Relaxed structures: Fm-3m TiC(100) on Im-3m Fe(110)

6 cells of TiC(100) on 10 of Fe(110), with [03-1] along [1-12]; the film is strained by +4.3% and −1.6% in the plane and −0.4% along its normal. The learned potential PET-MAD placed the film on the substrate, for up to three pairs of terminations. DFT then relaxed up to 6 Å on each side of the interface, with the rest of the substrate held and the rest of the film rigid, and the same atoms of each slab alone.

The interface (36 C, 60 Fe and 36 Ti atoms), relaxed in r2SCAN+rVV10:
132
Lattice="0 6.9932 0 -8.2416 2.3311 0 0 0 36" pbc="T T F"
Fe -4.121 1.165 6.525
Fe -1.648 1.165 6.525
Fe -7.417 3.497 6.525
Fe -4.945 3.497 6.525
Fe -2.473 3.497 6.525
Fe 0 3.497 6.525
Fe -5.769 5.828 6.525
Fe -3.297 5.828 6.525
Fe -0.824 5.828 6.525
Fe -6.593 8.159 6.525
Fe 0 0 8.544
Fe -5.769 2.331 8.544
Fe -3.297 2.331 8.544
Fe -0.824 2.331 8.544
Fe -6.593 4.662 8.544
Fe -4.121 4.662 8.544
Fe -1.648 4.662 8.544
Fe -7.417 6.993 8.544
Fe -4.945 6.993 8.544
Fe -2.473 6.993 8.544
Fe -4.121 1.165 10.563
Fe -1.648 1.165 10.563
Fe -7.417 3.497 10.563
Fe -4.945 3.497 10.563
Fe -2.473 3.497 10.563
Fe 0 3.497 10.563
Fe -5.769 5.828 10.563
Fe -3.297 5.828 10.563
Fe -0.824 5.828 10.563
Fe -6.593 8.159 10.563
Fe -0.004 0.008 12.553
Fe -5.771 2.338 12.587
Fe -3.309 2.338 12.594
Fe -0.837 2.332 12.554
Fe -6.594 4.666 12.583
Fe -4.13 4.672 12.608
Fe -1.663 4.669 12.575
Fe -7.417 6.998 12.566
Fe -4.948 6.997 12.602
Fe -2.485 6.999 12.59
Fe -0.021 3.496 14.528
Fe -4.146 1.176 14.635
Fe -1.666 1.206 14.58
Fe -7.434 3.484 14.577
Fe -4.949 3.513 14.631
Fe -2.489 3.551 14.604
Fe -5.776 5.809 14.639
Fe -3.321 5.872 14.646
Fe -0.832 5.864 14.554
Fe -6.609 8.131 14.581
Fe -7.449 6.788 16.519
Fe -5.833 2.271 16.572
Fe -3.305 2.417 16.608
Fe -0.919 2.463 16.591
Fe -6.751 4.473 16.645
Fe -1.624 4.921 16.573
Fe -2.376 7.204 16.646
Fe -8.214 9.275 16.628
Fe -4.114 4.693 16.791
Fe -5.02 7.019 16.761
C -8.067 5.699 18.294
C -6.719 2.982 18.387
C -1.247 6.133 18.359
C -2.591 1.824 18.493
C -5.321 7.271 18.724
Ti -0.535 1.237 18.796
Ti -4.657 2.416 18.849
Ti -1.959 3.909 18.801
C -3.983 4.55 18.755
Ti -7.373 7.885 18.781
Ti -5.987 5.206 18.855
Ti -3.304 6.634 18.873
C -0.532 1.249 20.855
Ti -2.591 1.818 20.928
C -4.664 2.414 20.891
Ti -6.725 3.011 20.938
C -1.899 3.958 20.863
Ti -3.972 4.536 20.919
C -6.05 5.131 20.889
Ti -8.097 5.719 20.943
Ti -1.216 6.094 20.931
C -3.268 6.691 20.898
Ti -5.35 7.29 20.915
C -7.418 7.86 20.852
C -2.596 1.832 23.014
Ti -4.659 2.415 23.047
C -6.724 2.997 23.011
Ti -1.917 3.966 23.047
C -3.972 4.553 23.033
Ti -6.027 5.144 23.049
C -8.095 5.717 23.009
C -1.224 6.107 23.011
Ti -3.29 6.682 23.047
C -5.349 7.271 23.03
Ti -7.404 7.857 23.047
Ti -0.541 1.248 23.052
C -0.539 1.25 25.186
Ti -2.601 1.834 25.179
C -4.66 2.416 25.186
Ti -6.722 2.999 25.179
C -1.913 3.97 25.186
Ti -3.975 4.553 25.179
C -6.034 5.135 25.186
Ti -8.095 5.719 25.179
Ti -1.228 6.107 25.179
C -3.287 6.689 25.186
Ti -5.348 7.273 25.179
C -7.407 7.855 25.186
Ti -0.541 1.252 27.313
C -2.602 1.831 27.328
Ti -4.662 2.418 27.313
C -6.722 2.997 27.328
Ti -1.915 3.972 27.313
C -3.975 4.551 27.328
Ti -6.036 5.137 27.313
C -8.096 5.716 27.328
C -1.228 6.105 27.328
Ti -3.288 6.691 27.313
C -5.349 7.271 27.328
Ti -7.409 7.857 27.313
Ti -2.602 1.833 29.391
Ti -6.722 2.998 29.391
Ti -3.975 4.552 29.391
Ti -8.096 5.718 29.391
Ti -1.228 6.106 29.391
Ti -5.349 7.272 29.391
C -0.541 1.25 29.487
C -4.661 2.416 29.487
C -1.914 3.97 29.487
C -6.035 5.135 29.487
C -3.288 6.689 29.487
C -7.409 7.855 29.487

The strained slab of Fm-3m TiC(100) alone (36 C and 36 Ti atoms), relaxed in r2SCAN+rVV10:
72
Lattice="0 6.9932 0 -8.2416 2.3311 0 0 0 24" pbc="T T F"
C -2.623 1.852 6.617
C -6.744 3.018 6.617
C -3.997 4.572 6.617
C -8.117 5.737 6.617
C -1.249 6.126 6.617
C -5.37 7.291 6.617
Ti -0.562 1.27 6.71
Ti -4.683 2.435 6.71
Ti -1.936 3.989 6.71
Ti -6.057 5.155 6.71
Ti -3.31 6.709 6.71
Ti -7.43 7.874 6.71
C -0.562 1.27 8.768
Ti -2.623 1.853 8.794
C -4.683 2.435 8.768
Ti -6.744 3.018 8.794
C -1.936 3.989 8.768
Ti -3.996 4.572 8.794
C -6.056 5.155 8.768
Ti -8.117 5.738 8.794
Ti -1.249 6.126 8.794
C -3.309 6.709 8.768
Ti -5.37 7.292 8.794
C -7.43 7.874 8.768
Ti -0.562 1.27 10.93
C -2.622 1.852 10.917
Ti -4.683 2.435 10.93
C -6.743 3.018 10.917
Ti -1.935 3.989 10.93
C -3.996 4.572 10.917
Ti -6.056 5.155 10.93
C -8.117 5.737 10.917
C -1.249 6.126 10.917
Ti -3.309 6.709 10.93
C -5.37 7.291 10.917
Ti -7.43 7.874 10.93
C -0.561 1.269 13.08
Ti -2.623 1.853 13.072
C -4.682 2.435 13.08
Ti -6.743 3.019 13.072
C -1.934 3.989 13.08
Ti -3.996 4.573 13.072
C -6.055 5.154 13.08
Ti -8.117 5.738 13.072
Ti -1.249 6.127 13.072
C -3.308 6.708 13.08
Ti -5.37 7.292 13.072
C -7.429 7.874 13.08
Ti -0.563 1.272 15.207
C -2.623 1.85 15.222
Ti -4.684 2.437 15.207
C -6.744 3.016 15.222
Ti -1.936 3.991 15.207
C -3.997 4.57 15.222
Ti -6.057 5.157 15.207
C -8.117 5.736 15.222
C -1.249 6.124 15.222
Ti -3.31 6.711 15.207
C -5.37 7.29 15.222
Ti -7.431 7.876 15.207
Ti -2.623 1.852 17.285
Ti -6.744 3.017 17.285
Ti -3.997 4.571 17.285
Ti -8.117 5.737 17.285
Ti -1.25 6.125 17.285
Ti -5.37 7.291 17.285
C -0.562 1.269 17.381
C -4.683 2.435 17.381
C -1.936 3.989 17.381
C -6.056 5.154 17.381
C -3.309 6.708 17.381
C -7.43 7.874 17.381
